Relaxed structures: amorphous Si0.7Al0.3O1.13N0.48 on 4H-SiC

The learned potential PET-MAD made the insulator by melting and quenching. DFT then relaxed each cell, the stacks only partly.

A periodic stack with two interfaces, and hydrogen caps where the channel is cut (Al14C120H24N26O60Si153), relaxed in r2SCAN:
397
Lattice="9.2284 5.328 0 -9.2284 5.328 0 0 0 48.6596" pbc="T T T"
Si -3.104 5.395 0.024
Si 1.524 8.018 0.005
Si -6.17 5.313 0.117
Si -4.561 8.006 0.055
Si 3.078 5.345 0.329
C -3.048 1.818 0.532
C 0.039 1.793 0.575
C 1.529 4.439 0.577
C -1.553 4.479 0.596
C 4.628 4.466 0.617
C 7.687 4.458 0.634
C -6.12 7.114 0.621
C 0.02 7.137 0.636
C 3.09 7.129 0.627
C -4.599 4.454 0.656
C -3.039 7.142 0.657
C 1.504 9.78 0.651
Si -3.063 1.788 2.471
Si 0.008 1.771 2.477
Si -4.601 4.44 2.529
Si -1.548 4.448 2.492
Si 1.528 4.436 2.534
Si 4.625 4.441 2.548
Si -6.15 7.099 2.519
Si -3.063 7.108 2.519
Si -0.004 7.119 2.507
Si -1.534 9.768 2.495
Si 1.516 9.769 2.518
Si 3.078 7.112 2.552
C -1.538 0.888 3.142
C 1.538 0.888 3.142
C -6.152 3.552 3.142
C -3.076 3.552 3.142
C 0 3.552 3.142
C 3.076 3.552 3.142
C 6.152 3.552 3.142
C -4.614 6.216 3.142
C -1.538 6.216 3.142
C 1.538 6.216 3.142
C 4.614 6.216 3.142
C 0 8.88 3.142
Si -1.538 0.888 5.036
Si 1.538 0.888 5.036
Si -6.152 3.552 5.036
Si -3.076 3.552 5.036
Si 0 3.552 5.036
Si 3.076 3.552 5.036
Si 6.152 3.552 5.036
Si -4.614 6.216 5.036
Si -1.538 6.216 5.036
Si 1.538 6.216 5.036
Si 4.614 6.216 5.036
Si 0 8.88 5.036
C -3.076 1.776 5.666
C 0 1.776 5.666
C 3.076 1.776 5.666
C -7.69 4.44 5.666
C -4.614 4.44 5.666
C -1.538 4.44 5.666
C 1.538 4.44 5.666
C 4.614 4.44 5.666
C 7.69 4.44 5.666
C -3.076 7.104 5.666
C 0 7.104 5.666
C 3.076 7.104 5.666
Si -3.076 1.776 7.554
Si 0 1.776 7.554
Si 3.076 1.776 7.554
Si -7.69 4.44 7.554
Si -4.614 4.44 7.554
Si -1.538 4.44 7.554
Si 1.538 4.44 7.554
Si 4.614 4.44 7.554
Si 7.69 4.44 7.554
Si -3.076 7.104 7.554
Si 0 7.104 7.554
Si 3.076 7.104 7.554
C 0 0 8.178
C -4.614 2.664 8.178
C -1.538 2.664 8.178
C 1.538 2.664 8.178
C 4.614 2.664 8.178
C -6.152 5.328 8.178
C -3.076 5.328 8.178
C 0 5.328 8.178
C 3.076 5.328 8.178
C 6.152 5.328 8.178
C -1.538 7.992 8.178
C 1.538 7.992 8.178
Si 0 0 10.071
Si -4.614 2.664 10.071
Si -1.538 2.664 10.071
Si 1.538 2.664 10.071
Si 4.614 2.664 10.071
Si -6.152 5.328 10.071
Si -3.076 5.328 10.071
Si 0 5.328 10.071
Si 3.076 5.328 10.071
Si 6.152 5.328 10.071
Si -1.538 7.992 10.071
Si 1.538 7.992 10.071
C -3.076 1.776 10.702
C 0 1.776 10.702
C 3.076 1.776 10.702
C -7.69 4.44 10.702
C -4.614 4.44 10.702
C -1.538 4.44 10.702
C 1.538 4.44 10.702
C 4.614 4.44 10.702
C 7.69 4.44 10.702
C -3.076 7.104 10.702
C 0 7.104 10.702
C 3.076 7.104 10.702
H -3.076 1.776 11.772
H 0 1.776 11.772
H 3.076 1.776 11.772
H -7.69 4.44 11.772
H -4.614 4.44 11.772
H -1.538 4.44 11.772
H 1.538 4.44 11.772
H 4.614 4.44 11.772
H 7.69 4.44 11.772
H -3.076 7.104 11.772
H 0 7.104 11.772
H 3.076 7.104 11.772
H -3.076 1.776 15.632
H 0 1.776 15.632
H 3.076 1.776 15.632
H -7.69 4.44 15.632
H -4.614 4.44 15.632
H -1.538 4.44 15.632
H 1.538 4.44 15.632
H 4.614 4.44 15.632
H 7.69 4.44 15.632
H -3.076 7.104 15.632
H 0 7.104 15.632
H 3.076 7.104 15.632
C -3.076 1.776 16.702
C 0 1.776 16.702
C 3.076 1.776 16.702
C -7.69 4.44 16.702
C -4.614 4.44 16.702
C -1.538 4.44 16.702
C 1.538 4.44 16.702
C 4.614 4.44 16.702
C 7.69 4.44 16.702
C -3.076 7.104 16.702
C 0 7.104 16.702
C 3.076 7.104 16.702
Si 0 0 17.333
Si -4.614 2.664 17.333
Si -1.538 2.664 17.333
Si 1.538 2.664 17.333
Si 4.614 2.664 17.333
Si -6.152 5.328 17.333
Si -3.076 5.328 17.333
Si 0 5.328 17.333
Si 3.076 5.328 17.333
Si 6.152 5.328 17.333
Si -1.538 7.992 17.333
Si 1.538 7.992 17.333
C 0 0 19.227
C -4.614 2.664 19.227
C -1.538 2.664 19.227
C 1.538 2.664 19.227
C 4.614 2.664 19.227
C -6.152 5.328 19.227
C -3.076 5.328 19.227
C 0 5.328 19.227
C 3.076 5.328 19.227
C 6.152 5.328 19.227
C -1.538 7.992 19.227
C 1.538 7.992 19.227
Si -3.076 1.776 19.85
Si 0 1.776 19.85
Si 3.076 1.776 19.85
Si -7.69 4.44 19.85
Si -4.614 4.44 19.85
Si -1.538 4.44 19.85
Si 1.538 4.44 19.85
Si 4.614 4.44 19.85
Si 7.69 4.44 19.85
Si -3.076 7.104 19.85
Si 0 7.104 19.85
Si 3.076 7.104 19.85
C -3.076 1.776 21.738
C 0 1.776 21.738
C 3.076 1.776 21.738
C -7.69 4.44 21.738
C -4.614 4.44 21.738
C -1.538 4.44 21.738
C 1.538 4.44 21.738
C 4.614 4.44 21.738
C 7.69 4.44 21.738
C -3.076 7.104 21.738
C 0 7.104 21.738
C 3.076 7.104 21.738
Si -1.538 0.888 22.369
Si 1.538 0.888 22.369
Si -6.152 3.552 22.369
Si -3.076 3.552 22.369
Si 0 3.552 22.369
Si 3.076 3.552 22.369
Si 6.152 3.552 22.369
Si -4.614 6.216 22.369
Si -1.538 6.216 22.369
Si 1.538 6.216 22.369
Si 4.614 6.216 22.369
Si 0 8.88 22.369
C -1.538 0.888 24.262
C 1.538 0.888 24.262
C -6.152 3.552 24.262
C -3.076 3.552 24.262
C 0 3.552 24.262
C 3.076 3.552 24.262
C 6.152 3.552 24.262
C -4.614 6.216 24.262
C -1.538 6.216 24.262
C 1.538 6.216 24.262
C 4.614 6.216 24.262
C 0 8.88 24.262
Si -0.012 1.773 24.89
Si -4.628 4.438 24.886
Si -1.551 4.433 24.905
Si 1.543 4.44 24.865
Si 4.62 4.429 24.909
Si -6.146 7.101 24.877
Si -3.073 7.097 24.917
Si 0.006 7.1 24.91
Si 3.08 7.106 24.869
Si 6.144 7.092 24.896
Si -1.536 9.764 24.891
Si 1.532 9.763 24.945
C -4.659 4.426 26.738
C 3.078 7.091 26.71
C -1.535 9.756 26.746
C -1.566 4.402 26.787
C 1.536 4.425 26.766
C 4.61 4.386 26.781
C 6.125 7.049 26.79
C -6.155 7.084 26.779
C -3.066 7.065 26.806
C 0.027 7.071 26.814
C -0.037 1.772 26.875
C 1.507 9.764 26.888
Si 1.543 2.654 27.117
Si 4.592 7.982 27.295
Si 6.13 5.239 27.433
Si -3.122 5.27 27.448
Si -0.024 5.282 27.383
Si 3.106 5.314 27.426
Si -1.52 7.971 27.365
Si -1.635 2.649 27.473
Si -6.162 5.319 27.502
Si 9.178 5.313 27.519
Si -4.597 7.959 27.478
Si 1.587 7.961 27.45
O -0.02 5.177 28.986
O 4.584 7.951 29.045
O -1.383 8.166 28.983
N -3.346 5.012 29.1
O 6.262 4.976 29.059
O -6.066 5.502 29.092
N 3.135 5.471 29.053
O -4.579 7.777 29.062
O 1.932 7.929 29.067
N -1.919 2.544 29.22
N 8.845 5.458 29.258
Si 3.194 6.997 29.623
Si -3.24 3.518 29.838
Si -1.646 9.581 29.751
Al -4.686 6.288 30.005
Si -0.692 1.657 30.074
O 0.537 2.779 30.101
Si 0.197 4.391 30.367
O -1.205 4.421 31.158
O 1.276 5.191 31.206
O -3.234 6.449 31.157
N 3.525 6.897 31.292
N -1.665 9.217 31.413
O -6.225 4.056 31.499
O -1.043 1.174 31.615
N -3.589 3.686 31.553
O 3.606 4.053 31.62
N -5.921 6.703 31.718
Si 2.778 5.401 31.777
Si -2.425 5.193 31.918
Si -6.861 5.411 32.006
Si -5.124 2.999 32.104
Si 8.419 5.033 32.334
Al -2.59 7.739 32.311
Si 3.683 2.795 32.674
N -8.302 5.019 32.796
N -1.762 6.218 33.096
O -4.021 8.146 33.169
O 2.438 5.595 33.37
O 3.781 8.147 33.682
O 2.653 3.018 33.906
O -1.103 9.794 33.889
O 0.847 7.775 34.13
Si 0.472 9.404 34.212
Al 2.56 7.071 34.297
Al -0.664 6.474 34.49
Al 2.043 4.356 34.828
O 0.321 5.071 35.041
O 2.798 6.014 35.683
O -1.361 7.521 35.688
O 1.02 9.857 35.655
N 1.504 3.441 36.577
Si 0.14 4.562 36.69
N -1.437 4.375 37.08
Si -1.854 8.147 37.069
O -3.454 8.517 37.18
Si 0.543 9.965 37.22
O -1.02 9.551 37.344
Al 2.469 5.795 37.363
O 0.79 5.772 37.595
O 1.002 0.801 37.664
Si 1.755 2.259 37.77
O 3.795 4.746 37.906
O -1.689 7.047 38.249
N -5.746 7.229 38.192
O 1.307 8.88 38.152
Si 4.576 3.326 38.253
Si -1.884 5.419 38.263
O 3.036 6.927 38.639
N -3.544 5.128 38.698
Si -5.107 5.778 39.029
O 1.02 2.821 39.21
Al 4.41 5.811 39.323
Si 2.333 8.314 39.255
Si -3.938 3.602 39.448
N -5.629 4.124 39.358
N 5.633 7.213 39.425
O -1.143 5.033 39.742
N 5.031 3.983 39.804
Si 1.123 3.577 40.59
O 1.975 4.904 40.581
O -5.097 6.422 40.575
O 1.723 7.826 40.678
N -3.143 3.621 41.121
Si -1.703 4.497 41.113
Si 5.69 7.215 41.168
Si 5.632 3.458 41.265
O 4.108 6.494 41.261
Al 2.342 6.4 41.44
O 1.797 2.398 41.65
O -0.189 3.79 41.686
Si -5.852 7.058 41.804
N -2.138 8.719 41.912
O 4.354 2.946 42.267
O -1.566 5.641 42.316
N 6.475 6.33 42.361
O -0.007 0.39 42.569
Al 7.673 4.907 42.571
N -6.55 5.966 42.916
Si 1.118 1.366 43.051
Al 0.052 5.022 43.204
N 1.814 5.734 43.181
O -4.158 4.942 43.679
Al -2.562 5.528 43.792
Si 6.171 6.344 44.028
Si 3.107 5.273 44.109
Si -5.624 5.327 44.172
O 4.511 6.017 44.276
N 0.868 2.334 44.454
O 7.155 5.029 44.481
O -2.464 2.329 44.703
N -1.042 4.882 44.697
O -6.257 3.974 44.882
O -2.832 6.888 44.943
O 2.966 4.029 45.088
N -5.574 6.704 45.245
Al -0.972 3.058 45.29
Si 2.304 2.528 45.441
Al -1.305 6.305 46.088
Si -4.06 6.861 46.051
Al 7.595 4.479 46.205
Si -6.204 3.629 46.453
N -1.433 8.035 46.846
O 1.791 2.674 46.978
O -4.869 2.836 47
O -1.227 2.849 46.988
O 6.219 5.248 47.01
O 9.022 5.27 46.963
O -3.226 5.657 46.992
O 1.762 8.091 47.019
O -0.066 5.522 47.061
O -4.422 8.049 47.084
O -6.199 5.09 47.168
Si 1.587 2.646 48.601
Si -4.593 2.7 48.633
Si -1.464 2.718 48.558
Si 9.195 5.338 48.574
Si -0.019 5.39 48.65
Si 6.189 5.357 48.607
Si -1.493 8.035 48.557

A periodic stack with two interfaces, and hydrogen caps where the channel is cut (Al14C120H24N26O60Si153), relaxed in r2SCAN:
397
Lattice="9.2284 5.328 0 -9.2284 5.328 0 0 0 48.0714" pbc="T T T"
Si -0.016 0.06 0.031
Si 1.555 2.684 0.022
Si 6.12 5.357 -0.001
Si -4.576 7.999 0.039
Si -1.49 2.727 0.052
Si 3.088 5.349 0.053
Si 1.54 8.036 0.064
C -3.079 1.838 0.516
C -7.703 4.49 0.64
C -4.61 4.469 0.584
C -1.5 4.491 0.609
C 1.533 4.473 0.589
C 7.675 4.483 0.598
C -6.142 7.104 0.59
C -3.037 7.104 0.603
C 3.082 7.128 0.642
C 0.008 1.816 0.687
C 4.618 4.457 0.699
C 0.011 7.165 0.681
Si -3.082 1.79 2.481
Si 0.002 1.783 2.542
Si -4.614 4.445 2.485
Si 1.533 4.446 2.499
Si 4.615 4.441 2.538
Si 7.686 4.444 2.504
Si -7.694 4.451 2.517
Si -1.528 4.452 2.503
Si -6.151 7.097 2.498
Si -3.065 7.099 2.498
Si 0.001 7.111 2.532
Si 3.08 7.108 2.517
C -1.538 0.888 3.142
C 1.538 0.888 3.142
C -6.152 3.552 3.142
C -3.076 3.552 3.142
C 0 3.552 3.142
C 3.076 3.552 3.142
C 6.152 3.552 3.142
C -4.614 6.216 3.142
C -1.538 6.216 3.142
C 1.538 6.216 3.142
C 4.614 6.216 3.142
C 0 8.88 3.142
Si -1.538 0.888 5.036
Si 1.538 0.888 5.036
Si -6.152 3.552 5.036
Si -3.076 3.552 5.036
Si 0 3.552 5.036
Si 3.076 3.552 5.036
Si 6.152 3.552 5.036
Si -4.614 6.216 5.036
Si -1.538 6.216 5.036
Si 1.538 6.216 5.036
Si 4.614 6.216 5.036
Si 0 8.88 5.036
C -3.076 1.776 5.666
C 0 1.776 5.666
C 3.076 1.776 5.666
C -7.69 4.44 5.666
C -4.614 4.44 5.666
C -1.538 4.44 5.666
C 1.538 4.44 5.666
C 4.614 4.44 5.666
C 7.69 4.44 5.666
C -3.076 7.104 5.666
C 0 7.104 5.666
C 3.076 7.104 5.666
Si -3.076 1.776 7.554
Si 0 1.776 7.554
Si 3.076 1.776 7.554
Si -7.69 4.44 7.554
Si -4.614 4.44 7.554
Si -1.538 4.44 7.554
Si 1.538 4.44 7.554
Si 4.614 4.44 7.554
Si 7.69 4.44 7.554
Si -3.076 7.104 7.554
Si 0 7.104 7.554
Si 3.076 7.104 7.554
C 0 0 8.178
C -4.614 2.664 8.178
C -1.538 2.664 8.178
C 1.538 2.664 8.178
C 4.614 2.664 8.178
C -6.152 5.328 8.178
C -3.076 5.328 8.178
C 0 5.328 8.178
C 3.076 5.328 8.178
C 6.152 5.328 8.178
C -1.538 7.992 8.178
C 1.538 7.992 8.178
Si 0 0 10.071
Si -4.614 2.664 10.071
Si -1.538 2.664 10.071
Si 1.538 2.664 10.071
Si 4.614 2.664 10.071
Si -6.152 5.328 10.071
Si -3.076 5.328 10.071
Si 0 5.328 10.071
Si 3.076 5.328 10.071
Si 6.152 5.328 10.071
Si -1.538 7.992 10.071
Si 1.538 7.992 10.071
C -3.076 1.776 10.702
C 0 1.776 10.702
C 3.076 1.776 10.702
C -7.69 4.44 10.702
C -4.614 4.44 10.702
C -1.538 4.44 10.702
C 1.538 4.44 10.702
C 4.614 4.44 10.702
C 7.69 4.44 10.702
C -3.076 7.104 10.702
C 0 7.104 10.702
C 3.076 7.104 10.702
H -3.076 1.776 11.772
H 0 1.776 11.772
H 3.076 1.776 11.772
H -7.69 4.44 11.772
H -4.614 4.44 11.772
H -1.538 4.44 11.772
H 1.538 4.44 11.772
H 4.614 4.44 11.772
H 7.69 4.44 11.772
H -3.076 7.104 11.772
H 0 7.104 11.772
H 3.076 7.104 11.772
H -3.076 1.776 15.632
H 0 1.776 15.632
H 3.076 1.776 15.632
H -7.69 4.44 15.632
H -4.614 4.44 15.632
H -1.538 4.44 15.632
H 1.538 4.44 15.632
H 4.614 4.44 15.632
H 7.69 4.44 15.632
H -3.076 7.104 15.632
H 0 7.104 15.632
H 3.076 7.104 15.632
C -3.076 1.776 16.702
C 0 1.776 16.702
C 3.076 1.776 16.702
C -7.69 4.44 16.702
C -4.614 4.44 16.702
C -1.538 4.44 16.702
C 1.538 4.44 16.702
C 4.614 4.44 16.702
C 7.69 4.44 16.702
C -3.076 7.104 16.702
C 0 7.104 16.702
C 3.076 7.104 16.702
Si 0 0 17.333
Si -4.614 2.664 17.333
Si -1.538 2.664 17.333
Si 1.538 2.664 17.333
Si 4.614 2.664 17.333
Si -6.152 5.328 17.333
Si -3.076 5.328 17.333
Si 0 5.328 17.333
Si 3.076 5.328 17.333
Si 6.152 5.328 17.333
Si -1.538 7.992 17.333
Si 1.538 7.992 17.333
C 0 0 19.227
C -4.614 2.664 19.227
C -1.538 2.664 19.227
C 1.538 2.664 19.227
C 4.614 2.664 19.227
C -6.152 5.328 19.227
C -3.076 5.328 19.227
C 0 5.328 19.227
C 3.076 5.328 19.227
C 6.152 5.328 19.227
C -1.538 7.992 19.227
C 1.538 7.992 19.227
Si -3.076 1.776 19.85
Si 0 1.776 19.85
Si 3.076 1.776 19.85
Si -7.69 4.44 19.85
Si -4.614 4.44 19.85
Si -1.538 4.44 19.85
Si 1.538 4.44 19.85
Si 4.614 4.44 19.85
Si 7.69 4.44 19.85
Si -3.076 7.104 19.85
Si 0 7.104 19.85
Si 3.076 7.104 19.85
C -3.076 1.776 21.738
C 0 1.776 21.738
C 3.076 1.776 21.738
C -7.69 4.44 21.738
C -4.614 4.44 21.738
C -1.538 4.44 21.738
C 1.538 4.44 21.738
C 4.614 4.44 21.738
C 7.69 4.44 21.738
C -3.076 7.104 21.738
C 0 7.104 21.738
C 3.076 7.104 21.738
Si -1.538 0.888 22.369
Si 1.538 0.888 22.369
Si -6.152 3.552 22.369
Si -3.076 3.552 22.369
Si 0 3.552 22.369
Si 3.076 3.552 22.369
Si 6.152 3.552 22.369
Si -4.614 6.216 22.369
Si -1.538 6.216 22.369
Si 1.538 6.216 22.369
Si 4.614 6.216 22.369
Si 0 8.88 22.369
C -1.538 0.888 24.262
C 1.538 0.888 24.262
C -6.152 3.552 24.262
C -3.076 3.552 24.262
C 0 3.552 24.262
C 3.076 3.552 24.262
C 6.152 3.552 24.262
C -4.614 6.216 24.262
C -1.538 6.216 24.262
C 1.538 6.216 24.262
C 4.614 6.216 24.262
C 0 8.88 24.262
Si 0 1.775 24.935
Si -4.629 4.431 24.886
Si -1.54 4.429 24.915
Si 1.531 4.439 24.913
Si 4.617 4.433 24.864
Si 7.701 4.447 24.876
Si -6.155 7.1 24.898
Si -3.079 7.098 24.852
Si -0.001 7.082 24.869
Si 3.07 7.092 24.908
Si 6.152 7.1 24.867
Si 1.538 9.759 24.895
C 4.628 4.403 26.72
C -0.02 7.026 26.733
C -3.08 7.071 26.707
C 6.142 7.076 26.716
C -4.663 4.395 26.774
C 1.517 4.422 26.83
C 3.051 7.049 26.831
C -6.161 7.075 26.798
C 1.524 9.716 26.789
C -1.508 9.762 26.761
C 0.003 1.765 26.915
C -1.562 4.39 26.857
Si -1.53 7.951 27.24
Si -3.123 5.295 27.338
Si 6.152 5.306 27.342
Si 3.108 5.248 27.411
Si -6.208 5.281 27.43
Si 1.479 7.916 27.416
Si 4.6 7.935 27.376
Si -4.598 7.974 27.36
Si -1.606 2.602 27.488
Si 1.569 2.667 27.483
Si -0.038 5.29 27.486
Si 0.036 10.621 27.461
O -3.401 5.384 28.949
O -1.554 8.05 28.88
O 3.253 4.933 29.014
O 4.736 7.756 28.998
O 1.198 7.863 28.993
O -1.896 2.427 29.118
O -8.953 5.216 29.144
N 6.142 5.324 29.06
N -4.487 7.89 29.115
O 1.75 2.776 29.153
O -0.155 5.263 29.151
N -6.214 5.434 29.228
Si -4.659 6.209 29.568
Si 5.992 6.917 29.657
Al -2.95 8.943 29.699
Si 2.688 3.795 30.054
Al -0.154 8.272 30.063
Si -7.669 5.238 30.228
Si 0.12 5.33 30.762
N 1.741 4.89 31.031
O -4.354 6.152 31.123
O -1.839 8.893 31.056
O 1.074 9.154 31.095
O 5.687 6.904 31.235
O -0.37 6.869 31.277
N 3.466 3.202 31.664
O -7.739 6.044 31.663
O -0.743 4.414 31.789
Si -4.875 7.148 32.255
Si 2.647 4.587 32.447
Al -1.536 7.834 32.393
Si 5.009 6.802 32.699
O 3.727 5.774 32.792
Al 1.025 9.928 32.753
O -3.399 7.679 32.913
O -4.653 3.035 33.091
Al -0.093 3.919 33.29
O -5.219 5.971 33.361
N -0.711 9.271 33.502
O 1.572 4.229 33.616
N 6.292 6.167 33.685
Si -5.334 4.355 33.858
N -7.02 4.147 34.097
O -1.343 6.845 34.196
O -1.212 3.135 34.277
Si 7.261 4.911 34.352
Al -3.124 7.243 34.588
Si -2.064 1.898 34.815
Si -0.766 8.247 34.959
O -1.096 0.648 35.261
N -4.548 4.419 35.379
N -2.405 8.842 35.403
O -4.375 7.04 35.771
Si 2.071 8.975 35.786
O -3.158 2.189 35.922
O 0.501 8.374 35.896
N 3.12 7.6 36.121
Si -4.523 2.925 36.333
Si -5.11 5.627 36.492
N -6.686 4.958 36.945
Al -3.586 8.282 37.013
O 1.45 5.6 37.548
O 4.155 3.547 37.555
Si 2.597 6.78 37.621
O -4.141 5.775 37.776
O -4.25 3.254 37.873
O 3.942 6.05 38.183
O -2.423 7.726 38.151
N 2.05 8.034 38.57
Si -6.999 4.371 38.728
Si -4.214 4.541 38.845
Si 4.017 4.551 38.851
Si 0.996 4.993 39.048
O -0.092 3.791 39.084
O -5.629 4.785 39.548
N 5.602 4.378 39.56
N 2.504 4.297 39.692
Si -2.77 8.189 39.661
O -2.994 4.339 39.823
N 0.994 9.885 39.845
O 0.44 6.28 39.872
Al 0.926 7.954 40.08
Al -0.505 2.603 40.326
O -1.535 8.856 40.517
N -1.164 0.851 40.561
Si 6.856 5.003 40.669
O -3.425 7.11 40.678
Si 0.499 0.369 41
N 1.175 1.97 40.983
Si 2.087 3.424 41.174
Si -3.093 3.825 41.377
N -4.255 2.626 41.655
N -1.459 3.413 41.712
O 1.658 7.921 41.835
O 3.552 3.45 41.943
O -1.253 6.38 42.031
O 1.164 4.45 42.055
N 5.89 5.138 42.085
Si -2.843 6.516 42.101
O -3.591 5.082 42.252
Al -0.459 4.908 42.371
Al 3.331 7.87 42.519
O 0.506 10.157 42.483
Si 5.548 6.7 42.643
Si 4.393 4.554 42.752
O 3.895 6.198 43.021
Si 1.099 8.816 43.189
Al -1.273 2.66 43.423
O -3.231 7.217 43.48
O -2.762 1.887 43.832
O -1.067 4.346 44.028
N 2.66 8.842 43.972
O 0.02 1.844 44.236
O 0.104 7.908 44.154
N 4.532 4.064 44.309
Al -4.103 7.757 44.774
Al -1.386 4.666 45.686
Si 0.088 7.415 45.737
Si 2.877 8.876 45.672
Si 0.106 1.825 45.803
Si 4.541 4.505 45.901
N -0.058 5.756 46.295
O 4.223 8.145 46.345
N 4.724 2.848 46.448
O -1.165 2.87 46.42
O -6.25 5.07 46.374
O -2.909 5.189 46.387
O -1.27 8.098 46.422
N 1.511 8.093 46.413
O -0.102 0.356 46.472
O 1.416 2.533 46.453
O 3.223 5.258 46.491
O 5.859 5.334 46.452
Si -4.673 2.714 47.972
Si -6.165 5.324 48.016
Si -3.055 5.332 48.014
Si 0.035 5.455 48.01
Si -1.51 8.036 48.058
